Relaxed crystal structures

Sr2MnTaO6 (C2/m), relaxed in r2SCAN+U:
{"group": "C2/m", "cell": {"a": 9.771, "b": 5.587, "c": 9.737, "beta": 109.58}, "sites": [["Sr", "4i", 0.1171, 0, 0.3703], ["Sr", "4i", 0.3657, 0, 0.1171], ["Mn", "2a", 0, 0, 0], ["Mn", "2d", 0, 0.5, 0.5], ["Ta", "4i", 0.2579, 0, 0.7452], ["O", "4i", 0.1241, 0, 0.8519], ["O", "4i", 0.4175, 0, 0.6521], ["O", "8j", 0.1255, 0.2456, 0.1173], ["O", "8j", 0.1509, 0.2442, 0.6101]]}

SrMnO3 (P63/mmc), relaxed in r2SCAN+U:
{"group": "P6_3/mmc", "cell": {"a": 5.448, "c": 9.077}, "sites": [["Sr", "2a", 0, 0, 0], ["Sr", "2c", "1/3", "2/3", 0.25], ["Mn", "4f", "1/3", "2/3", 0.6131], ["O", "6g", 0.5, 0, 0], ["O", "6h", 0.1811, 0.3622, 0.75]]}

Sr4Mn3O9 (Imm2), relaxed in r2SCAN+U:
{"group": "Imm2", "cell": {"a": 7.865, "b": 5.601, "c": 9.57}, "sites": [["Sr", "2a", 0, 0, 0.363], ["Sr", "2b", 0.5, 0, 0.3126], ["Sr", "4c", 0.2493, 0, 0.6731], ["Mn", "2a", 0, 0, 0.0098], ["Mn", "4c", 0.3353, 0, 0.0052], ["O", "4c", 0.2011, 0, 0.164], ["O", "8e", 0.2006, 0.2332, 0.9284], ["O", "2b", 0.5, 0, 0.8448], ["O", "4d", 0.5, 0.2341, 0.085]]}

Sr3Mn2O6 (R-3m), relaxed in r2SCAN+U:
{"group": "R-3m", "cell": {"a": 10.308, "c": 5.413}, "sites": [["Sr", "9d", 0.5, 0, 0.5], ["Mn", "3a", 0, 0, 0], ["Mn", "3b", 0, 0, 0.5], ["O", "18h", 0.0876, 0.9124, 0.2106]]}

Mn2TaO6 (Cmmm), relaxed in r2SCAN+U:
{"group": "Cmmm", "cell": {"a": 6.542, "b": 6.494, "c": 8.922}, "sites": [["Mn", "2a", 0, 0, 0], ["Mn", "4k", 0, 0, 0.3386], ["Mn", "2c", 0.5, 0, 0.5], ["Ta", "4l", 0, 0.5, 0.1735], ["O", "4g", 0.3067, 0, 0], ["O", "8n", 0, 0.1922, 0.1662], ["O", "8o", 0.2989, 0, 0.3337], ["O", "4j", 0, 0.1859, 0.5]]}
